Relaxed structures from a DFT study of a Ga dangling bond (backed by two As and one O) near the interface of Al2O3 on cation-terminated In0.5Ga0.5As(001)

They can include metastable forms and reference structures, such as a clean host or a free molecule. Learned potentials proposed many of the starting structures, and made any amorphous part.

A reaction's end (Al58As48Ga28H3In28O98, charge -1), relaxed in HSE06:
263
Lattice="11.849 0 0 0 11.7451 0 0.4268 0.5867 31.418" pbc="T T T"
In 6.525 5.626 0.038
In 0.486 0.116 0.065
Ga 9.101 3.134 0.088
O 7.859 10.58 0.117
Ga 2.666 3.309 0.237
In 11.433 6.605 0.274
In 6.146 0.06 0.455
Ga 8.967 9.271 0.828
Ga 2.924 9.182 0.851
As 4.396 4.737 1.521
As 7.652 1.815 1.655
As 10.266 4.713 1.659
As 7.533 7.468 1.75
As 1.681 1.677 1.829
As 1.55 7.483 1.822
As 10.549 10.78 1.865
As 4.44 10.637 2.012
In 0.052 3.226 3.125
In 5.935 3.271 3.081
Ga 9.029 0.371 3.216
Ga 3.111 6.093 3.181
Ga 8.894 6.082 3.243
In 6.008 8.967 3.289
In 0.082 9.128 3.307
Ga 3.014 0.356 3.394
As 1.69 4.65 4.624
As 7.638 10.552 4.617
As 4.468 1.81 4.713
As 10.316 1.845 4.709
As 7.521 4.642 4.687
As 4.341 7.599 4.728
As 10.304 7.589 4.665
As 1.68 10.559 4.784
In 6.039 0.257 6.125
In 0.097 6.143 6.103
Ga 8.961 9.089 6.128
In 11.891 0.321 6.165
Ga 3.041 3.232 6.153
Ga 8.924 3.241 6.178
In 5.978 6.144 6.171
Ga 3.022 9.089 6.221
As 7.581 1.747 7.628
As 1.665 1.775 7.618
As 4.386 4.684 7.637
As 10.325 4.713 7.595
As 1.637 7.611 7.632
As 7.576 7.647 7.605
As 4.417 10.573 7.616
As 10.307 10.562 7.607
Ga 3.033 0.292 9.076
Ga 8.951 0.284 9.089
In 5.987 3.217 9.106
In 11.907 3.245 9.083
Ga 3.013 6.148 9.088
Ga 8.961 6.181 9.063
In 5.978 9.097 9.1
In 11.88 9.087 9.091
As 10.316 1.772 10.536
As 7.594 4.723 10.53
As 4.385 7.599 10.538
As 1.636 10.571 10.517
As 7.57 10.572 10.545
As 4.389 1.749 10.56
As 1.638 4.715 10.561
As 10.311 7.608 10.574
In 6.022 0.321 12.043
In 11.916 0.31 12.008
Ga 3.006 3.23 12.003
Ga 8.968 3.27 12.007
In 5.999 6.165 12.036
Ga 2.975 9.058 11.958
Ga 8.903 9.075 12.005
In 11.917 6.164 12.088
As 4.364 10.52 13.353
As 10.25 10.596 13.392
As 1.632 1.801 13.477
As 7.594 1.855 13.48
As 4.397 4.671 13.462
As 10.333 4.676 13.544
As 7.56 7.633 13.526
As 1.633 7.684 13.536
Ga 3.042 11.999 14.79
Ga 8.952 0.332 14.889
Ga 3.042 6.139 14.915
In 5.914 9.148 14.925
In 11.732 9.13 14.934
In 5.954 3.24 15.019
Ga 8.989 6.188 15.011
In 11.907 3.209 15.081
As 1.587 10.65 16.235
As 4.503 1.481 16.331
As 7.393 10.806 16.293
As 1.795 4.658 16.427
As 4.441 7.555 16.408
As 10.381 1.57 16.5
As 7.668 4.581 16.49
As 10.347 7.616 16.5
Ga 8.715 9.15 17.442
Ga 2.741 8.914 17.514
Ga 3.084 2.903 17.649
In 6.406 6.438 17.786
In 0.474 0.465 18.04
Ga 8.844 2.78 17.992
In 0.302 5.923 18.16
O 1.416 7.76 18.212
In 6.053 0.364 18.296
O 7.354 8.171 18.349
O 1.642 2.131 18.62
H 10.554 5.425 18.574
O 7.83 1.439 18.918
O 4.361 3.307 18.973
H 9.538 3.639 19.073
O 2.759 9.883 19.109
O 8.747 10.133 19.131
O 3.554 6.053 19.546
O 4.322 0.655 19.613
Al 1.172 8.553 19.745
Al 7.213 9.283 19.731
O 5.711 10.219 19.658
Al 4.684 4.806 19.806
O 6.193 5.779 19.795
O 0.971 4.664 19.876
O 11.421 9.29 19.875
O 11.671 11.734 19.936
Al 1.248 2.974 20.125
Al 10.193 10.632 20.118
Al 3.988 10.713 20.103
Al 4.426 2.207 20.593
Al 8.069 1.461 20.736
O 12.036 7.125 20.686
O 11.541 2.503 20.821
O 6.332 2.178 20.9
Al 3.262 6.814 21.03
O 2.415 8.304 21.004
O 9.632 0.507 21.102
O 2.696 2.894 21.15
O 7.26 8.207 21.181
Al 0.625 5.576 21.295
O 4.851 4.012 21.397
Al 6.305 6.684 21.351
Al 11.013 8.415 21.447
O 8.634 3.092 21.49
O 9.599 9.644 21.51
Al 11.477 0.829 21.591
O 3.223 10.64 21.803
Al 10.372 3.309 21.919
Al 6.786 3.668 21.9
O 7.415 11.907 21.916
O 4.693 6.939 22.035
O 2.294 5.688 22.07
O 4.386 1.185 22.192
O 11.047 4.951 22.189
O 1.289 0.928 22.388
O 7.041 5.417 22.352
Al 3.175 4.071 22.465
O 9.908 7.423 22.489
Al 8.494 8.583 22.521
Al 2.231 9.266 22.478
Al 6.064 1.072 22.604
O 0.407 9.12 22.551
Al 9.052 11.451 22.78
Al 2.928 12.131 22.808
O 10.927 11.474 23.04
O 11.062 2.382 23.268
O 6.608 2.679 23.349
Al 10.359 6.036 23.457
O 1.661 3.763 23.608
O 4.24 4.753 23.721
O 2.953 8.12 23.659
O 8.563 9.967 23.713
Al 1.075 2.081 23.772
Al 3.849 6.556 23.793
O 7.617 7.682 23.848
Al 11.893 10.285 23.847
O 8.91 1.138 23.941
Al 7.399 5.962 24.02
O 1.867 10.356 24.104
O 9.051 5.175 24.239
O 2.849 1.322 24.347
O 11.81 6.377 24.431
O 6.244 12.197 24.38
Al 7.415 1.758 24.583
Al 1.235 5.112 24.728
O 5.272 6.791 24.807
Al 10.363 1.681 24.885
Al 8.198 8.937 25.12
Al 2.457 8.992 25.11
O 12.139 1.447 25.221
O 6.879 4.814 25.249
O 11.077 9.575 25.24
Al 5.105 4.744 25.269
O 2.678 5.931 25.266
O 6.38 9.547 25.43
O 9.509 7.581 25.56
Al 8.598 4.14 25.718
Al 11.448 7.786 25.698
O 10.284 3.353 25.799
Al 3.743 1.514 25.869
Al 5.421 8.159 25.924
Al 6.124 11.241 25.862
O 7.886 2.518 26.047
O 4.67 3.084 25.979
O 1.291 8.32 26.216
O 9.797 0.507 26.288
O 1.066 4.319 26.313
O 3.765 8.785 26.25
O 4.629 11.861 26.539
O 8.632 9.705 26.706
Al 10.325 10.514 26.695
Al 0.785 1.062 26.83
O 4.57 5.39 26.948
Al 2.657 5.121 27.017
O 11.18 6.587 27.049
O 2.437 1.514 27.11
Al 11.461 3.67 27.094
Al 9.418 6.664 27.057
O 6.604 7.485 27.114
O 12.142 11.192 27.066
O 6.991 12.062 27.223
O 8.77 5.053 27.259
Al 8.504 1.293 27.367
Al 2.637 8.11 27.607
Al 4.885 3.692 27.74
O 11.6 2.076 27.875
O 1.958 6.465 27.989
Al 7.671 8.842 28.043
O 3.129 3.828 28.211
Al 5.63 6.35 28.156
O 10.864 9.466 28.212
Al 5.447 12.155 28.348
Al 12.147 6.216 28.443
O 4.198 7.583 28.429
O 4.941 2.128 28.485
O 8.814 2.684 28.527
O 6.303 4.632 28.487
O 8.904 7.47 28.473
O 6.117 9.714 28.481
Al 0.402 10.429 28.615
Al 3.109 1.978 28.747
Al 8.041 4.235 28.72
O 11.778 4.507 28.686
O 1.994 9.543 28.693
O 9.259 12.075 28.839
O 3.745 11.922 29.13
Al 10.606 1.403 29.226
Al 5.229 8.578 29.446
Al 10.032 8.485 29.455
O 8.49 9.517 29.514
O 11.48 7.196 29.679
O 11.784 11.776 29.724
O 6.198 7.117 29.778
Al 3.063 10.496 29.754
Al 8.076 11.166 29.768
O 6.533 12.057 29.834
O 1.747 2.138 29.914
Al 0.658 3.538 30.013
O 8.334 4.755 30.444
O 10.907 2.683 30.559
O 4.206 9.401 30.587
H 4.147 3.251 30.693
O 1.499 4.647 31.068
O 10.463 8.792 31.186
O 2.172 10.804 31.237

A reaction's end (Al58As48Ga28H3In28O98, charge -1), relaxed in HSE06:
263
Lattice="11.849 0 0 0 11.7451 0 0.4268 0.5867 31.418" pbc="T T T"
In 6.513 5.642 0.03
In 0.505 0.104 0.085
Ga 9.085 3.132 0.075
O 7.868 10.583 0.13
Ga 2.672 3.308 0.239
In 11.42 6.613 0.276
In 6.146 0.056 0.467
Ga 8.971 9.271 0.845
Ga 2.932 9.165 0.852
As 4.402 4.734 1.523
As 7.658 1.811 1.657
As 10.267 4.705 1.651
As 1.699 1.675 1.836
As 1.552 7.472 1.824
As 7.538 7.464 1.756
As 10.563 10.77 1.876
As 4.446 10.623 2.016
In 0.063 3.227 3.123
In 5.947 3.271 3.086
Ga 9.043 0.369 3.22
Ga 3.118 6.086 3.187
Ga 8.906 6.075 3.244
In 6.022 8.966 3.299
In 0.1 9.119 3.32
Ga 3.031 0.351 3.402
As 1.704 4.641 4.631
As 7.658 10.547 4.624
As 4.49 1.803 4.72
As 10.336 1.84 4.708
As 7.539 4.637 4.692
As 4.357 7.591 4.728
As 10.322 7.575 4.674
As 1.701 10.553 4.79
In 6.065 0.253 6.139
In 0.119 6.133 6.122
Ga 8.984 9.082 6.136
In 11.914 0.319 6.169
Ga 3.062 3.226 6.161
Ga 8.948 3.234 6.179
In 5.999 6.144 6.176
Ga 3.051 9.086 6.226
As 7.615 1.743 7.635
As 1.691 1.766 7.627
As 4.411 4.68 7.641
As 10.352 4.687 7.607
As 1.671 7.608 7.637
As 7.601 7.639 7.613
As 4.45 10.562 7.628
As 10.336 10.555 7.61
Ga 3.067 0.287 9.085
Ga 8.989 0.28 9.097
In 6.02 3.218 9.109
In 11.934 3.221 9.11
Ga 3.049 6.15 9.096
Ga 8.989 6.164 9.065
In 6.017 9.093 9.122
In 11.92 9.089 9.094
As 7.626 4.712 10.545
As 1.673 10.57 10.532
As 4.427 1.749 10.559
As 10.36 1.732 10.575
As 1.666 4.719 10.557
As 4.43 7.587 10.563
As 10.352 7.592 10.553
As 7.616 10.575 10.557
In 6.068 0.335 12.049
Ga 3.047 3.245 11.988
Ga 8.998 3.248 12.018
Ga 3.017 9.061 11.968
Ga 8.972 9.068 11.987
In 11.959 0.271 12.075
In 6.049 6.156 12.077
In 11.939 6.156 12.088
As 4.41 10.529 13.353
As 1.677 1.838 13.472
As 7.643 1.838 13.509
As 4.429 4.659 13.482
As 10.363 4.667 13.544
As 7.649 7.646 13.522
As 1.668 7.664 13.537
As 10.334 10.487 13.457
Ga 3.096 0.298 14.759
Ga 9.055 0.315 14.888
Ga 3.064 6.137 14.918
In 6.002 9.167 14.896
Ga 8.975 6.12 15.024
In 11.916 3.198 15.097
In 6.031 3.273 15.052
In 11.823 9.033 15.051
As 1.613 10.733 16.214
As 4.543 1.501 16.33
As 7.483 10.787 16.291
As 4.492 7.591 16.362
As 10.334 1.654 16.502
As 7.72 4.627 16.529
As 1.774 4.704 16.459
As 10.393 7.464 16.64
Ga 2.889 9.069 17.4
Ga 8.756 9.116 17.485
Ga 3.076 2.905 17.627
In 6.417 6.461 17.753
In 0.366 0.542 17.965
O 1.529 8.001 18.155
In 6.111 0.398 18.291
In 0.502 6.186 18.261
Ga 9.034 2.947 18.424
O 7.358 8.182 18.365
O 1.62 2.131 18.581
O 7.837 1.372 19.001
O 4.335 3.329 18.954
O 2.832 10.009 19.094
O 8.771 10.127 19.131
O 3.362 6.009 19.522
O 4.349 0.699 19.616
H 9.062 5.528 19.627
Al 1.379 8.975 19.595
O 0.717 4.629 19.75
Al 7.226 9.29 19.746
O 5.734 10.237 19.693
Al 4.585 4.84 19.783
O 6.056 5.851 19.764
H 9.152 6.215 19.909
O 11.546 9.357 19.873
O 11.635 11.787 19.909
Al 1.166 2.966 20.063
Al 10.206 10.633 20.124
Al 4.058 10.786 20.142
O 11.831 6.979 20.48
Al 4.391 2.247 20.579
Al 8.016 1.434 20.781
O 11.494 2.5 20.841
O 6.286 2.201 20.94
Al 3.117 6.809 20.999
O 2.302 8.324 20.959
O 2.612 2.939 21.089
O 9.598 0.473 21.151
Al 0.479 5.519 21.233
O 7.228 8.2 21.189
Al 6.221 6.706 21.335
O 4.772 4.032 21.375
Al 11.05 8.349 21.351
O 9.629 9.535 21.421
O 8.588 3.078 21.529
Al 11.45 0.825 21.603
O 3.214 10.629 21.805
Al 6.737 3.683 21.92
Al 10.32 3.278 21.954
O 2.141 5.66 21.997
O 4.578 6.925 21.982
O 7.366 11.928 21.978
O 4.32 1.214 22.192
O 10.989 4.907 22.23
O 6.958 5.439 22.347
O 1.266 0.925 22.39
Al 3.095 4.085 22.429
O 9.93 7.391 22.478
Al 8.527 8.55 22.489
O 0.377 9.044 22.546
Al 2.191 9.254 22.471
Al 6.001 1.107 22.624
Al 9.02 11.49 22.823
Al 2.892 12.115 22.821
O 10.908 11.444 23.037
O 11.031 2.347 23.285
O 6.55 2.707 23.38
Al 10.316 6.024 23.484
O 1.639 3.743 23.614
O 2.917 8.101 23.633
O 4.182 4.759 23.695
O 8.587 9.954 23.67
Al 1.047 2.065 23.784
Al 3.839 6.563 23.786
O 7.63 7.687 23.835
Al 11.844 10.224 23.822
O 8.878 1.151 23.979
Al 7.318 5.983 24.028
O 1.825 10.328 24.076
O 8.985 5.178 24.245
O 6.191 0.476 24.402
O 2.816 1.276 24.37
O 11.778 6.355 24.448
Al 7.37 1.774 24.601
Al 1.214 5.105 24.723
O 5.295 6.814 24.74
Al 10.337 1.694 24.923
Al 8.204 8.939 25.093
Al 2.429 8.971 25.092
O 12.115 1.469 25.246
Al 5.061 4.679 25.24
O 6.824 4.802 25.245
O 11.056 9.559 25.246
O 2.656 5.94 25.252
O 6.381 9.556 25.404
O 9.5 7.572 25.558
Al 8.555 4.152 25.724
Al 11.427 7.769 25.703
O 10.256 3.369 25.816
Al 3.722 1.475 25.883
Al 5.421 8.165 25.89
Al 6.112 11.238 25.875
O 4.639 3.05 25.97
O 7.86 2.527 26.058
O 1.273 8.312 26.213
O 3.753 8.762 26.215
O 9.781 0.513 26.308
O 1.056 4.315 26.313
O 4.613 11.831 26.562
O 8.621 9.708 26.686
Al 10.314 10.514 26.694
Al 0.773 1.058 26.841
O 4.548 5.376 26.907
Al 2.639 5.116 27.012
O 2.425 1.496 27.128
Al 11.451 3.669 27.102
O 11.158 6.577 27.06
Al 9.395 6.665 27.059
O 6.586 7.485 27.089
O 12.13 11.186 27.064
O 6.983 12.062 27.23
O 8.722 5.068 27.26
Al 8.486 1.31 27.389
Al 2.627 8.101 27.591
Al 4.865 3.684 27.733
O 11.587 2.073 27.885
O 1.943 6.461 27.983
Al 7.654 8.855 28.027
Al 5.609 6.349 28.129
O 3.117 3.824 28.208
O 10.85 9.467 28.21
Al 12.133 6.214 28.449
O 4.185 7.573 28.41
O 6.087 9.715 28.45
Al 5.44 12.141 28.36
O 4.931 2.119 28.479
O 8.74 2.699 28.535
O 6.261 4.64 28.485
O 8.882 7.482 28.468
Al 0.402 10.412 28.607
Al 7.998 4.249 28.724
O 11.773 4.503 28.693
O 1.995 9.536 28.682
Al 3.103 1.97 28.759
O 9.265 12.097 28.862
O 3.74 11.919 29.15
Al 10.645 1.37 29.251
Al 5.217 8.573 29.426
Al 10.012 8.49 29.452
O 8.47 9.532 29.498
O 11.467 7.2 29.68
O 11.807 11.753 29.731
O 6.191 7.12 29.757
Al 3.056 10.486 29.757
Al 8.086 11.181 29.785
O 6.53 12.045 29.844
O 1.738 2.131 29.92
Al 0.654 3.535 30.022
O 8.314 4.768 30.444
O 10.903 2.675 30.559
O 4.202 9.387 30.58
H 4.143 3.248 30.685
O 1.502 4.642 31.072
O 10.448 8.797 31.181
O 2.172 10.783 31.244
